Relaxed structures from a DFT study of SiMe3Cl adsorbed on bare Al(111)

They can include metastable forms and reference structures, such as a clean host or a free molecule. Learned potentials proposed many of the starting structures, and made any amorphous part.

The free adsorbate (C3ClH9Si), relaxed in r2SCAN+rVV10:
14
C3ClH9Si
Si -0.17 -0.359 0.062
C 1.601 -0.482 0.614
H 2.115 0.472 0.469
H 1.665 -0.743 1.671
H 2.137 -1.244 0.046
C -1.116 0.881 1.073
H -0.697 1.882 0.944
H -2.165 0.912 0.774
H -1.076 0.633 2.135
C -0.293 0.007 -1.757
H -1.334 0.032 -2.082
H 0.156 0.978 -1.984
H 0.225 -0.751 -2.345
Cl -1.049 -2.219 0.38

A slab (Al64C3ClH9Si), relaxed in r2SCAN+rVV10 with the first 32 atoms held:
78
Lattice="11.281 0 0 -5.6405 9.7697 0 0 0 28" pbc="T T F"
Al 0 1.628 5
Al 2.82 1.628 5
Al 5.641 1.628 5
Al 8.461 1.628 5
Al -1.41 4.071 5
Al 1.41 4.071 5
Al 4.23 4.071 5
Al 7.051 4.071 5
Al -2.82 6.513 5
Al 0 6.513 5
Al 2.82 6.513 5
Al 5.641 6.513 5
Al -4.23 8.956 5
Al -1.41 8.956 5
Al 1.41 8.956 5
Al 4.23 8.956 5
Al 1.41 0.814 7.303
Al 4.23 0.814 7.303
Al 7.051 0.814 7.303
Al 9.871 0.814 7.303
Al 0 3.257 7.303
Al 2.82 3.257 7.303
Al 5.641 3.257 7.303
Al 8.461 3.257 7.303
Al -1.41 5.699 7.303
Al 1.41 5.699 7.303
Al 4.23 5.699 7.303
Al 7.051 5.699 7.303
Al -2.82 8.141 7.303
Al 0 8.141 7.303
Al 2.82 8.141 7.303
Al 5.641 8.141 7.303
Al 2.804 0.011 9.622
Al 5.627 0.013 9.616
Al 8.451 0.007 9.62
Al 11.268 0.008 9.629
Al 1.398 2.448 9.627
Al 9.86 2.446 9.619
Al 4.216 2.451 9.627
Al 7.035 2.45 9.621
Al -0.01 4.891 9.608
Al 2.811 4.89 9.625
Al 5.625 4.894 9.627
Al 8.443 4.891 9.612
Al -1.424 7.337 9.606
Al 1.4 7.334 9.61
Al 4.22 7.335 9.627
Al 7.032 7.337 9.622
Al 8.442 1.639 11.946
Al -1.429 4.08 11.927
Al 1.393 4.081 11.95
Al 7.029 4.081 11.947
Al -2.841 6.525 11.923
Al -0.021 6.524 11.932
Al 2.803 6.523 11.949
Al -1.428 8.969 11.932
Al 1.391 8.967 11.935
Al -0.018 1.639 11.96
Al 2.801 1.639 11.964
Al 5.621 1.64 11.954
Al 4.212 4.082 11.964
Al 5.622 6.524 11.966
Al -4.251 8.968 11.957
Al 4.212 8.966 11.959
H -2.836 5.115 14.886
H -2.647 8.178 14.898
Cl 0.234 6.456 15.318
C -2.576 5.092 15.948
C -2.381 8.164 15.958
H -2.044 4.158 16.143
H -1.733 9.021 16.153
Si -1.55 6.568 16.414
H 7.772 5.079 16.518
H -3.301 8.294 16.534
C -1.063 6.532 18.208
H -0.528 5.612 18.452
H -0.418 7.375 18.457
H -1.951 6.586 18.843

A slab (Al64C3ClH9Si), relaxed in r2SCAN+rVV10 with the first 32 atoms held:
78
Lattice="11.281 0 0 -5.6405 9.7697 0 0 0 28" pbc="T T F"
Al 0 1.628 5
Al 2.82 1.628 5
Al 5.641 1.628 5
Al 8.461 1.628 5
Al -1.41 4.071 5
Al 1.41 4.071 5
Al 4.23 4.071 5
Al 7.051 4.071 5
Al -2.82 6.513 5
Al 0 6.513 5
Al 2.82 6.513 5
Al 5.641 6.513 5
Al -4.23 8.956 5
Al -1.41 8.956 5
Al 1.41 8.956 5
Al 4.23 8.956 5
Al 1.41 0.814 7.303
Al 4.23 0.814 7.303
Al 7.051 0.814 7.303
Al 9.871 0.814 7.303
Al 0 3.257 7.303
Al 2.82 3.257 7.303
Al 5.641 3.257 7.303
Al 8.461 3.257 7.303
Al -1.41 5.699 7.303
Al 1.41 5.699 7.303
Al 4.23 5.699 7.303
Al 7.051 5.699 7.303
Al -2.82 8.141 7.303
Al 0 8.141 7.303
Al 2.82 8.141 7.303
Al 5.641 8.141 7.303
Al 2.806 0.008 9.629
Al 5.625 0.011 9.62
Al 8.451 0.007 9.618
Al 11.271 0.004 9.627
Al 1.401 2.444 9.619
Al 4.218 2.449 9.627
Al 9.858 2.446 9.614
Al 7.035 2.451 9.624
Al -0.013 4.892 9.602
Al 2.815 4.89 9.615
Al 5.629 4.893 9.627
Al 8.441 4.894 9.62
Al -1.426 7.337 9.615
Al 1.399 7.335 9.607
Al 4.223 7.335 9.624
Al 7.037 7.336 9.629
Al -0.016 1.637 11.945
Al 8.443 1.639 11.944
Al -1.431 4.082 11.922
Al 1.395 4.079 11.92
Al -0.016 6.52 11.932
Al 2.806 6.522 11.936
Al 1.393 8.967 11.932
Al 2.803 1.639 11.966
Al 5.622 1.639 11.96
Al 4.216 4.079 11.955
Al 7.032 4.081 11.961
Al -2.839 6.523 11.955
Al 5.623 6.522 11.966
Al -4.248 8.966 11.967
Al -1.428 8.967 11.952
Al 4.214 8.965 11.954
H -0.088 3.421 14.857
H 2.71 4.675 14.902
Cl 0.104 6.772 15.328
C -0.224 3.655 15.917
C 2.596 4.891 15.968
H -1.286 3.839 16.087
H 3.18 5.784 16.194
Si 0.807 5.119 16.41
H 0.067 2.772 16.492
H 3.024 4.052 16.525
C 0.586 5.543 18.207
H -0.463 5.733 18.44
H 1.159 6.433 18.474
H 0.929 4.718 18.837

A slab (Al64C3ClH9Si), relaxed in r2SCAN+rVV10 with the first 32 atoms held:
78
Lattice="11.281 0 0 -5.6405 9.7697 0 0 0 28" pbc="T T F"
Al 0 1.628 5
Al 2.82 1.628 5
Al 5.641 1.628 5
Al 8.461 1.628 5
Al -1.41 4.071 5
Al 1.41 4.071 5
Al 4.23 4.071 5
Al 7.051 4.071 5
Al -2.82 6.513 5
Al 0 6.513 5
Al 2.82 6.513 5
Al 5.641 6.513 5
Al -4.23 8.956 5
Al -1.41 8.956 5
Al 1.41 8.956 5
Al 4.23 8.956 5
Al 1.41 0.814 7.303
Al 4.23 0.814 7.303
Al 7.051 0.814 7.303
Al 9.871 0.814 7.303
Al 0 3.257 7.303
Al 2.82 3.257 7.303
Al 5.641 3.257 7.303
Al 8.461 3.257 7.303
Al -1.41 5.699 7.303
Al 1.41 5.699 7.303
Al 4.23 5.699 7.303
Al 7.051 5.699 7.303
Al -2.82 8.141 7.303
Al 0 8.141 7.303
Al 2.82 8.141 7.303
Al 5.641 8.141 7.303
Al 2.804 0.01 9.624
Al 5.627 0.013 9.618
Al 8.451 0.007 9.62
Al 11.27 0.007 9.629
Al 1.399 2.447 9.626
Al 9.86 2.446 9.618
Al 4.217 2.451 9.628
Al 7.035 2.45 9.621
Al -0.009 4.891 9.606
Al 2.813 4.889 9.623
Al 5.626 4.894 9.627
Al 8.443 4.891 9.613
Al -1.424 7.337 9.607
Al 1.401 7.334 9.608
Al 4.221 7.335 9.627
Al 7.033 7.337 9.624
Al 8.443 1.639 11.945
Al -1.427 4.08 11.924
Al 1.395 4.08 11.945
Al 7.031 4.081 11.949
Al -2.839 6.525 11.928
Al -0.02 6.524 11.929
Al 2.805 6.522 11.944
Al -1.426 8.968 11.937
Al 1.392 8.967 11.935
Al -0.017 1.638 11.959
Al 2.803 1.639 11.965
Al 5.622 1.64 11.956
Al 4.213 4.081 11.964
Al 5.624 6.524 11.966
Al -4.249 8.967 11.962
Al 4.214 8.966 11.958
H -2.746 5.062 14.885
H -2.534 8.12 14.949
Cl 0.342 6.385 15.29
C -2.461 5.012 15.939
C -2.253 8.085 16.006
H -1.925 4.074 16.098
H -1.598 8.935 16.208
Si -1.423 6.476 16.418
H 7.901 4.985 16.532
H -3.165 8.208 16.597
C -0.903 6.399 18.201
H -0.368 5.472 18.413
H -0.248 7.234 18.456
H -1.778 6.443 18.855

A slab (Al64C3ClH9Si), relaxed in r2SCAN+rVV10 with the first 32 atoms held:
78
Lattice="11.281 0 0 -5.6405 9.7697 0 0 0 28" pbc="T T F"
Al 0 1.628 5
Al 2.82 1.628 5
Al 5.641 1.628 5
Al 8.461 1.628 5
Al -1.41 4.071 5
Al 1.41 4.071 5
Al 4.23 4.071 5
Al 7.051 4.071 5
Al -2.82 6.513 5
Al 0 6.513 5
Al 2.82 6.513 5
Al 5.641 6.513 5
Al -4.23 8.956 5
Al -1.41 8.956 5
Al 1.41 8.956 5
Al 4.23 8.956 5
Al 1.41 0.814 7.303
Al 4.23 0.814 7.303
Al 7.051 0.814 7.303
Al 9.871 0.814 7.303
Al 0 3.257 7.303
Al 2.82 3.257 7.303
Al 5.641 3.257 7.303
Al 8.461 3.257 7.303
Al -1.41 5.699 7.303
Al 1.41 5.699 7.303
Al 4.23 5.699 7.303
Al 7.051 5.699 7.303
Al -2.82 8.141 7.303
Al 0 8.141 7.303
Al 2.82 8.141 7.303
Al 5.641 8.141 7.303
Al 2.805 0.008 9.629
Al 5.624 0.013 9.619
Al 8.45 0.009 9.616
Al 11.271 0.007 9.627
Al 1.398 2.445 9.623
Al 4.217 2.449 9.627
Al 9.858 2.448 9.619
Al 7.035 2.452 9.623
Al -0.013 4.891 9.607
Al 2.812 4.888 9.616
Al 5.628 4.893 9.628
Al 8.442 4.893 9.62
Al -1.427 7.337 9.613
Al 1.397 7.335 9.604
Al 4.223 7.335 9.621
Al 7.036 7.336 9.629
Al 8.442 1.638 11.945
Al -1.43 4.081 11.934
Al 1.391 4.079 11.932
Al -2.84 6.524 11.95
Al -0.016 6.524 11.931
Al 2.803 6.521 11.924
Al 1.39 8.968 11.928
Al 4.213 8.966 11.947
Al -0.018 1.638 11.954
Al 2.802 1.64 11.965
Al 5.621 1.64 11.96
Al 4.214 4.079 11.957
Al 7.03 4.082 11.959
Al 5.621 6.523 11.967
Al -4.249 8.966 11.966
Al -1.43 8.967 11.951
H 2.622 4.808 14.889
H 2.777 7.874 14.906
Cl -0.278 6.495 15.316
C 2.349 4.807 15.948
C 2.517 7.882 15.968
H 1.705 3.943 16.128
H 1.978 8.809 16.174
Si 1.503 6.392 16.417
H 3.266 4.676 16.528
H 3.45 7.895 16.539
C 1.01 6.408 18.209
H 0.37 5.557 18.448
H 0.467 7.321 18.46
H 1.896 6.355 18.847

A slab (Al64C3ClH9Si), relaxed in rev-vdW-DF2 with the first 32 atoms held:
78
Lattice="11.4311 0 0 -5.7155 9.8996 0 0 0 28.3724" pbc="T T F"
Al 0 1.65 5.066
Al 2.857 1.65 5.066
Al 5.716 1.65 5.066
Al 8.573 1.65 5.066
Al -1.429 4.125 5.066
Al 1.429 4.125 5.066
Al 4.286 4.125 5.066
Al 7.145 4.125 5.066
Al -2.857 6.6 5.066
Al 0 6.6 5.066
Al 2.857 6.6 5.066
Al 5.716 6.6 5.066
Al -4.286 9.075 5.066
Al -1.429 9.075 5.066
Al 1.429 9.075 5.066
Al 4.286 9.075 5.066
Al 1.429 0.825 7.4
Al 4.286 0.825 7.4
Al 7.145 0.825 7.4
Al 10.002 0.825 7.4
Al 0 3.3 7.4
Al 2.858 3.3 7.4
Al 5.716 3.3 7.4
Al 8.573 3.3 7.4
Al -1.429 5.775 7.4
Al 1.429 5.775 7.4
Al 4.286 5.775 7.4
Al 7.145 5.775 7.4
Al -2.857 8.249 7.4
Al 0 8.249 7.4
Al 2.858 8.249 7.4
Al 5.716 8.249 7.4
Al 5.723 0.001 9.748
Al -1.416 2.461 9.745
Al 7.149 2.468 9.749
Al 0.016 4.943 9.729
Al 8.575 4.941 9.734
Al -1.42 7.423 9.731
Al 1.442 7.418 9.737
Al 1.442 2.465 9.76
Al 4.294 2.47 9.76
Al 2.875 4.939 9.756
Al 5.72 4.945 9.759
Al -4.286 7.423 9.754
Al 4.299 7.419 9.762
Al -5.705 9.893 9.764
Al -2.852 9.898 9.757
Al 2.871 9.892 9.752
Al 0.023 1.636 12.137
Al 2.88 1.636 12.144
Al 5.735 1.638 12.128
Al 8.593 1.637 12.114
Al -1.407 4.108 12.072
Al 1.453 4.109 12.119
Al 4.308 4.111 12.143
Al 7.161 4.11 12.111
Al -2.84 6.585 12.079
Al 0.018 6.585 12.097
Al 2.88 6.584 12.12
Al 5.736 6.586 12.145
Al -4.266 9.062 12.137
Al -1.407 9.063 12.105
Al 1.448 9.062 12.105
Al 4.308 9.061 12.138
H -2.638 4.768 14.943
H -2.724 7.861 15.054
Cl 0.316 6.408 15.403
C -2.352 4.729 16.006
C -2.468 7.824 16.125
H -1.717 3.843 16.156
H -1.909 8.739 16.372
Si -1.474 6.294 16.522
H 8.157 4.596 16.596
H -3.409 7.828 16.697
C -0.959 6.238 18.318
H -0.329 5.361 18.521
H -0.393 7.139 18.596
H -1.847 6.179 18.967

A slab (Al64C3ClH9Si), relaxed in vdW-DF2 with the first 32 atoms held:
78
Lattice="11.5698 0 0 -5.7849 10.0198 0 0 0 28.7168" pbc="T T F"
Al 0 1.67 5.128
Al 2.892 1.67 5.128
Al 5.785 1.67 5.128
Al 8.678 1.67 5.128
Al -1.446 4.175 5.128
Al 1.446 4.175 5.128
Al 4.338 4.175 5.128
Al 7.231 4.175 5.128
Al -2.892 6.68 5.128
Al 0 6.68 5.128
Al 2.892 6.68 5.128
Al 5.785 6.68 5.128
Al -4.338 9.185 5.128
Al -1.446 9.185 5.128
Al 1.446 9.185 5.128
Al 4.338 9.185 5.128
Al 1.446 0.835 7.49
Al 4.338 0.835 7.49
Al 7.231 0.835 7.49
Al 10.124 0.835 7.49
Al 0 3.34 7.49
Al 2.892 3.34 7.49
Al 5.785 3.34 7.49
Al 8.678 3.34 7.49
Al -1.446 5.845 7.49
Al 1.446 5.845 7.49
Al 4.338 5.845 7.49
Al 7.231 5.845 7.49
Al -2.892 8.349 7.49
Al 0 8.349 7.49
Al 2.892 8.349 7.49
Al 5.785 8.349 7.49
Al -2.877 4.99 9.848
Al -1.423 7.505 9.835
Al -1.421 2.485 9.873
Al 1.471 2.49 9.886
Al 4.357 2.495 9.88
Al 7.249 2.49 9.867
Al 0.03 4.989 9.851
Al 2.921 4.992 9.884
Al 5.799 4.997 9.877
Al -4.33 7.506 9.864
Al 1.478 7.5 9.857
Al 4.361 7.5 9.888
Al -5.765 10.008 9.886
Al -2.877 10.015 9.867
Al 0.024 10.014 9.86
Al 2.919 10.005 9.876
Al -1.412 4.153 12.247
Al -2.858 6.658 12.206
Al 0.033 6.657 12.228
Al -1.408 9.164 12.233
Al 0.037 1.649 12.309
Al 2.931 1.647 12.305
Al 5.82 1.648 12.28
Al 8.711 1.648 12.278
Al 1.484 4.152 12.298
Al 4.375 4.151 12.31
Al 7.264 4.151 12.259
Al 2.927 6.654 12.302
Al 5.821 6.655 12.303
Al -4.303 9.163 12.282
Al 1.479 9.161 12.266
Al 4.373 9.161 12.31
H 8.322 5.524 15.288
H -2.706 8.606 15.291
Cl -0.036 6.547 15.9
C -3.064 5.496 16.366
C -2.524 8.568 16.368
H 8.912 4.513 16.614
H -1.806 9.354 16.616
H 7.54 5.604 16.871
Si -1.896 6.874 16.895
H -3.468 8.797 16.874
C -1.541 6.811 18.743
H -1.132 5.841 19.033
H -0.825 7.583 19.034
H -2.463 6.973 19.309

The free adsorbate (C3ClH9Si), relaxed in rev-vdW-DF2:
14
C3ClH9Si
Si -0.172 -0.363 0.063
C 1.609 -0.485 0.617
H 2.122 0.478 0.468
H 1.675 -0.745 1.683
H 2.15 -1.252 0.045
C -1.121 0.884 1.079
H -0.694 1.89 0.945
H -2.178 0.92 0.776
H -1.082 0.637 2.149
C -0.295 0.007 -1.765
H -1.344 0.034 -2.094
H 0.158 0.986 -1.989
H 0.229 -0.755 -2.36
Cl -1.056 -2.235 0.382

The free adsorbate (C3ClH9Si), relaxed in vdW-DF2:
14
C3ClH9Si
Si -0.173 -0.366 0.063
C 1.621 -0.488 0.621
H 2.13 0.47 0.474
H 1.688 -0.746 1.68
H 2.16 -1.248 0.053
C -1.129 0.892 1.086
H -0.705 1.892 0.952
H -2.179 0.928 0.787
H -1.089 0.648 2.15
C -0.297 0.008 -1.778
H -1.338 0.036 -2.106
H 0.153 0.981 -1.999
H 0.224 -0.747 -2.37
Cl -1.068 -2.26 0.387
